Relaxed crystal structures

ZrSn4O10 (P-1), relaxed in HSE06:
{"group": "P-1", "cell": {"a": 4.778, "b": 5.751, "c": 13.55, "alpha": 79.01, "beta": 90.14, "gamma": 90.16}, "sites": [["Zr", "2i", 0.0009, 0.4004, 0.7994], ["Sn", "1a", 0, 0, 0], ["Sn", "1e", 0.5, 0.5, 0], ["Sn", "2i", 0.0008, 0.8009, 0.5992], ["Sn", "2i", 0.5036, 0.2984, 0.5988], ["Sn", "2i", 0.5, 0.0997, 0.2001], ["O", "2i", 0.1961, 0.315, 0.94], ["O", "2i", 0.1938, 0.5147, 0.341], ["O", "2i", 0.1954, 0.7209, 0.7375], ["O", "2i", 0.1954, 0.9193, 0.1382], ["O", "2i", 0.1954, 0.1157, 0.5385], ["O", "2i", 0.3132, 0.2168, 0.7377], ["O", "2i", 0.3126, 0.4166, 0.1391], ["O", "2i", 0.3059, 0.6153, 0.5394], ["O", "2i", 0.3009, 0.0162, 0.3387], ["O", "2i", 0.3007, 0.8154, 0.9384]]}

TiGe4O10 (P-1), relaxed in HSE06:
{"group": "P-1", "cell": {"a": 4.443, "b": 5.295, "c": 12.402, "alpha": 77.28, "beta": 90.13, "gamma": 90.15}, "sites": [["Ti", "2i", 0.0005, 0.4004, 0.799], ["Ge", "1a", 0, 0, 0], ["Ge", "1e", 0.5, 0.5, 0], ["Ge", "2i", 0.0005, 0.802, 0.599], ["Ge", "2i", 0.5035, 0.2978, 0.5982], ["Ge", "2i", 0.5004, 0.0994, 0.2003], ["O", "2i", 0.1974, 0.3137, 0.9411], ["O", "2i", 0.1944, 0.5127, 0.3426], ["O", "2i", 0.1965, 0.7244, 0.7363], ["O", "2i", 0.1969, 0.9218, 0.1376], ["O", "2i", 0.1948, 0.1155, 0.5383], ["O", "2i", 0.3163, 0.2157, 0.7368], ["O", "2i", 0.316, 0.4148, 0.1387], ["O", "2i", 0.3064, 0.6154, 0.5393], ["O", "2i", 0.3007, 0.0161, 0.3391], ["O", "2i", 0.2996, 0.8158, 0.9384]]}

Pb4TiO10 (P-1), relaxed in HSE06:
{"group": "P-1", "cell": {"a": 4.9, "b": 5.864, "c": 13.85, "alpha": 79.67, "beta": 89.96, "gamma": 89.95}, "sites": [["Ti", "2i", 0.002, 0.3966, 0.8031], ["Pb", "1a", 0, 0, 0], ["Pb", "1e", 0.5, 0.5, 0], ["Pb", "2i", 0.0002, 0.7953, 0.6028], ["Pb", "2i", 0.4935, 0.3056, 0.6062], ["Pb", "2i", 0.4988, 0.103, 0.1992], ["O", "2i", 0.1814, 0.3307, 0.9301], ["O", "2i", 0.1871, 0.5299, 0.3259], ["O", "2i", 0.1848, 0.6897, 0.7475], ["O", "2i", 0.1859, 0.8947, 0.1445], ["O", "2i", 0.1824, 0.1232, 0.5417], ["O", "2i", 0.2823, 0.2171, 0.7448], ["O", "2i", 0.2844, 0.4181, 0.1375], ["O", "2i", 0.3108, 0.6209, 0.5379], ["O", "2i", 0.3257, 0.027, 0.3408], ["O", "2i", 0.3225, 0.8289, 0.9429]]}

SnGe4O10 (P-1), relaxed in HSE06:
{"group": "P-1", "cell": {"a": 4.487, "b": 5.34, "c": 12.538, "alpha": 77.9, "beta": 90.48, "gamma": 90.53}, "sites": [["Sn", "2i", 0.003, 0.4032, 0.798], ["Ge", "1a", 0, 0, 0], ["Ge", "1e", 0.5, 0.5, 0], ["Ge", "2i", 0.001, 0.8071, 0.5971], ["Ge", "2i", 0.5085, 0.2992, 0.5961], ["Ge", "2i", 0.4995, 0.0974, 0.2008], ["O", "2i", 0.2003, 0.3079, 0.9461], ["O", "2i", 0.1944, 0.5026, 0.3492], ["O", "2i", 0.1999, 0.7405, 0.7319], ["O", "2i", 0.1988, 0.9318, 0.1347], ["O", "2i", 0.1956, 0.1156, 0.538], ["O", "2i", 0.3339, 0.2189, 0.7353], ["O", "2i", 0.3314, 0.4149, 0.1395], ["O", "2i", 0.3084, 0.6164, 0.5394], ["O", "2i", 0.2952, 0.0098, 0.3395], ["O", "2i", 0.2961, 0.8126, 0.937]]}

ZrGe4O10 (P-1), relaxed in HSE06:
{"group": "P-1", "cell": {"a": 4.506, "b": 5.361, "c": 12.61, "alpha": 78.28, "beta": 90.78, "gamma": 90.85}, "sites": [["Zr", "2i", 0.0061, 0.4061, 0.7976], ["Ge", "1a", 0, 0, 0], ["Ge", "1e", 0.5, 0.5, 0], ["Ge", "2i", 0.0015, 0.8093, 0.5961], ["Ge", "2i", 0.5121, 0.2988, 0.5949], ["Ge", "2i", 0.4988, 0.0954, 0.201], ["O", "2i", 0.204, 0.305, 0.9481], ["O", "2i", 0.1935, 0.4986, 0.3512], ["O", "2i", 0.2028, 0.7475, 0.7297], ["O", "2i", 0.2015, 0.9329, 0.1339], ["O", "2i", 0.1971, 0.1156, 0.5378], ["O", "2i", 0.3412, 0.221, 0.7341], ["O", "2i", 0.339, 0.4144, 0.1401], ["O", "2i", 0.3084, 0.6167, 0.5396], ["O", "2i", 0.2893, 0.0078, 0.3399], ["O", "2i", 0.2887, 0.8117, 0.9364]]}
